Relaxed structures: Fe2NiSi

In Fe2NiSi, every Si atom was replaced by Ga, Sn or Pb. Each began in the structure of Fe2NiSi, and the atoms and the lattice relaxed within its symmetry.

Fe2NiSi (F-43m), spin-polarized, relaxed in r2SCAN (our DFT code):
{"group": "F-43m", "cell": {"a": 5.624}, "sites": [["Fe", "4a", 0, 0, 0], ["Fe", "4c", 0.25, 0.25, 0.25], ["Ni", "4b", 0, 0, 0.5], ["Si", "4d", 0.25, 0.25, 0.75]]}

Fe2NiSi (F-43m), spin-polarized, relaxed in optB88-vdW (VASP):
{"group": "F-43m", "cell": {"a": 5.639}, "sites": [["Fe", "4a", 0, 0, 0], ["Fe", "4c", 0.25, 0.25, 0.25], ["Ni", "4b", 0, 0, 0.5], ["Si", "4d", 0.25, 0.25, 0.75]]}

Fe2NiSi (F-43m), spin-polarized, relaxed in r2SCAN+rVV10 (our DFT code):
{"group": "F-43m", "cell": {"a": 5.609}, "sites": [["Fe", "4a", 0, 0, 0], ["Fe", "4c", 0.25, 0.25, 0.25], ["Ni", "4b", 0, 0, 0.5], ["Si", "4d", 0.25, 0.25, 0.75]]}

Fe2NiSi (F-43m), spin-polarized, relaxed in r2SCAN-L (VASP):
{"group": "F-43m", "cell": {"a": 5.631}, "sites": [["Fe", "4a", 0, 0, 0], ["Fe", "4c", 0.25, 0.25, 0.25], ["Ni", "4b", 0, 0, 0.5], ["Si", "4d", 0.25, 0.25, 0.75]]}

Fe2NiSi (F-43m), spin-polarized, relaxed in HSE06 (our DFT code):
{"group": "F-43m", "cell": {"a": 5.663}, "sites": [["Fe", "4a", 0, 0, 0], ["Fe", "4c", 0.25, 0.25, 0.25], ["Ni", "4b", 0, 0, 0.5], ["Si", "4d", 0.25, 0.25, 0.75]]}

Fe2NiSi (F-43m), spin-polarized, relaxed in vdW-DF (SIESTA):
{"group": "F-43m", "cell": {"a": 5.75}, "sites": [["Fe", "4a", 0, 0, 0], ["Fe", "4c", 0.25, 0.25, 0.25], ["Ni", "4b", 0, 0, 0.5], ["Si", "4d", 0.25, 0.25, 0.75]]}

Fe2NiGa (F-43m), spin-polarized, relaxed in optB88-vdW (VASP):
{"group": "F-43m", "cell": {"a": 5.738}, "sites": [["Fe", "4a", 0, 0, 0], ["Fe", "4c", 0.25, 0.25, 0.25], ["Ga", "4d", 0.25, 0.25, 0.75], ["Ni", "4b", 0, 0, 0.5]]}

Fe2NiGa (F-43m), spin-polarized, relaxed in r2SCAN+rVV10 (our DFT code):
{"group": "F-43m", "cell": {"a": 5.7}, "sites": [["Fe", "4a", 0, 0, 0], ["Fe", "4c", 0.25, 0.25, 0.25], ["Ga", "4d", 0.25, 0.25, 0.75], ["Ni", "4b", 0, 0, 0.5]]}

Fe2NiGa (F-43m), spin-polarized, relaxed in r2SCAN-L (VASP):
{"group": "F-43m", "cell": {"a": 5.723}, "sites": [["Fe", "4a", 0, 0, 0], ["Fe", "4c", 0.25, 0.25, 0.25], ["Ga", "4d", 0.25, 0.25, 0.75], ["Ni", "4b", 0, 0, 0.5]]}

Fe2NiGa (F-43m), spin-polarized, relaxed in HSE06 (our DFT code):
{"group": "F-43m", "cell": {"a": 5.785}, "sites": [["Fe", "4a", 0, 0, 0], ["Fe", "4c", 0.25, 0.25, 0.25], ["Ga", "4d", 0.25, 0.25, 0.75], ["Ni", "4b", 0, 0, 0.5]]}

Fe2NiSn (F-43m), spin-polarized, relaxed in r2SCAN (our DFT code):
{"group": "F-43m", "cell": {"a": 5.992}, "sites": [["Fe", "4a", 0, 0, 0], ["Fe", "4c", 0.25, 0.25, 0.25], ["Ni", "4b", 0, 0, 0.5], ["Sn", "4d", 0.25, 0.25, 0.75]]}

Fe2NiSn (F-43m), spin-polarized, relaxed in PBEsol (our DFT code):
{"group": "F-43m", "cell": {"a": 5.928}, "sites": [["Fe", "4a", 0, 0, 0], ["Fe", "4c", 0.25, 0.25, 0.25], ["Ni", "4b", 0, 0, 0.5], ["Sn", "4d", 0.25, 0.25, 0.75]]}

Fe2NiSn (F-43m), spin-polarized, relaxed in optB88-vdW (VASP):
{"group": "F-43m", "cell": {"a": 6.01}, "sites": [["Fe", "4a", 0, 0, 0], ["Fe", "4c", 0.25, 0.25, 0.25], ["Ni", "4b", 0, 0, 0.5], ["Sn", "4d", 0.25, 0.25, 0.75]]}

Fe2NiSn (F-43m), spin-polarized, relaxed in r2SCAN+rVV10 (our DFT code):
{"group": "F-43m", "cell": {"a": 5.969}, "sites": [["Fe", "4a", 0, 0, 0], ["Fe", "4c", 0.25, 0.25, 0.25], ["Ni", "4b", 0, 0, 0.5], ["Sn", "4d", 0.25, 0.25, 0.75]]}

Fe2NiSn (F-43m), spin-polarized, relaxed in r2SCAN-L (VASP):
{"group": "F-43m", "cell": {"a": 6.004}, "sites": [["Fe", "4a", 0, 0, 0], ["Fe", "4c", 0.25, 0.25, 0.25], ["Ni", "4b", 0, 0, 0.5], ["Sn", "4d", 0.25, 0.25, 0.75]]}

Fe2NiSn (F-43m), spin-polarized, relaxed in HSE06 (our DFT code):
{"group": "F-43m", "cell": {"a": 6.028}, "sites": [["Fe", "4a", 0, 0, 0], ["Fe", "4c", 0.25, 0.25, 0.25], ["Ni", "4b", 0, 0, 0.5], ["Sn", "4d", 0.25, 0.25, 0.75]]}

Fe2NiPb (F-43m), spin-polarized, relaxed in PBEsol (our DFT code):
{"group": "F-43m", "cell": {"a": 6.042}, "sites": [["Fe", "4a", 0, 0, 0], ["Fe", "4c", 0.25, 0.25, 0.25], ["Ni", "4b", 0, 0, 0.5], ["Pb", "4d", 0.25, 0.25, 0.75]]}

Fe2NiPb (F-43m), spin-polarized, relaxed in optB88-vdW (VASP):
{"group": "F-43m", "cell": {"a": 6.13}, "sites": [["Fe", "4a", 0, 0, 0], ["Fe", "4c", 0.25, 0.25, 0.25], ["Ni", "4b", 0, 0, 0.5], ["Pb", "4d", 0.25, 0.25, 0.75]]}

Fe2NiPb (F-43m), spin-polarized, relaxed in r2SCAN+rVV10 (our DFT code):
{"group": "F-43m", "cell": {"a": 6.088}, "sites": [["Fe", "4a", 0, 0, 0], ["Fe", "4c", 0.25, 0.25, 0.25], ["Ni", "4b", 0, 0, 0.5], ["Pb", "4d", 0.25, 0.25, 0.75]]}

Fe2NiPb (F-43m), spin-polarized, relaxed in r2SCAN-L (VASP):
{"group": "F-43m", "cell": {"a": 6.129}, "sites": [["Fe", "4a", 0, 0, 0], ["Fe", "4c", 0.25, 0.25, 0.25], ["Ni", "4b", 0, 0, 0.5], ["Pb", "4d", 0.25, 0.25, 0.75]]}

Fe2NiPb (F-43m), spin-polarized, relaxed in HSE06 (our DFT code):
{"group": "F-43m", "cell": {"a": 6.161}, "sites": [["Fe", "4a", 0, 0, 0], ["Fe", "4c", 0.25, 0.25, 0.25], ["Ni", "4b", 0, 0, 0.5], ["Pb", "4d", 0.25, 0.25, 0.75]]}

Fe2NiPb (F-43m), spin-polarized, relaxed in vdW-DF (SIESTA):
{"group": "F-43m", "cell": {"a": 6.313}, "sites": [["Fe", "4a", 0, 0, 0], ["Fe", "4c", 0.25, 0.25, 0.25], ["Ni", "4b", 0, 0, 0.5], ["Pb", "4d", 0.25, 0.25, 0.75]]}

Fe2NiGa (F-43m), held on the lattice of Fe2NiSi, spin-polarized, relaxed in r2SCAN (our DFT code):
{"group": "F-43m", "cell": {"a": 5.624}, "sites": [["Fe", "4a", 0, 0, 0], ["Fe", "4c", 0.25, 0.25, 0.25], ["Ga", "4d", 0.25, 0.25, 0.75], ["Ni", "4b", 0, 0, 0.5]]}

Fe2NiGa (F-43m), held on the lattice of Fe2NiSi, spin-polarized, relaxed in PBEsol (our DFT code):
{"group": "F-43m", "cell": {"a": 5.565}, "sites": [["Fe", "4a", 0, 0, 0], ["Fe", "4c", 0.25, 0.25, 0.25], ["Ga", "4d", 0.25, 0.25, 0.75], ["Ni", "4b", 0, 0, 0.5]]}

Fe2NiGa (F-43m), held on the lattice of Fe2NiSi, spin-polarized, relaxed in optB88-vdW (VASP):
{"group": "F-43m", "cell": {"a": 5.639}, "sites": [["Fe", "4a", 0, 0, 0], ["Fe", "4c", 0.25, 0.25, 0.25], ["Ga", "4d", 0.25, 0.25, 0.75], ["Ni", "4b", 0, 0, 0.5]]}

Fe2NiGa (F-43m), held on the lattice of Fe2NiSi, spin-polarized, relaxed in r2SCAN+rVV10 (our DFT code):
{"group": "F-43m", "cell": {"a": 5.609}, "sites": [["Fe", "4a", 0, 0, 0], ["Fe", "4c", 0.25, 0.25, 0.25], ["Ga", "4d", 0.25, 0.25, 0.75], ["Ni", "4b", 0, 0, 0.5]]}

Fe2NiGa (F-43m), held on the lattice of Fe2NiSi, spin-polarized, relaxed in r2SCAN-L (VASP):
{"group": "F-43m", "cell": {"a": 5.63}, "sites": [["Fe", "4a", 0, 0, 0], ["Fe", "4c", 0.25, 0.25, 0.25], ["Ga", "4d", 0.25, 0.25, 0.75], ["Ni", "4b", 0, 0, 0.5]]}

Fe2NiGa (F-43m), held on the lattice of Fe2NiSi, spin-polarized, relaxed in HSE06 (our DFT code):
{"group": "F-43m", "cell": {"a": 5.663}, "sites": [["Fe", "4a", 0, 0, 0], ["Fe", "4c", 0.25, 0.25, 0.25], ["Ga", "4d", 0.25, 0.25, 0.75], ["Ni", "4b", 0, 0, 0.5]]}
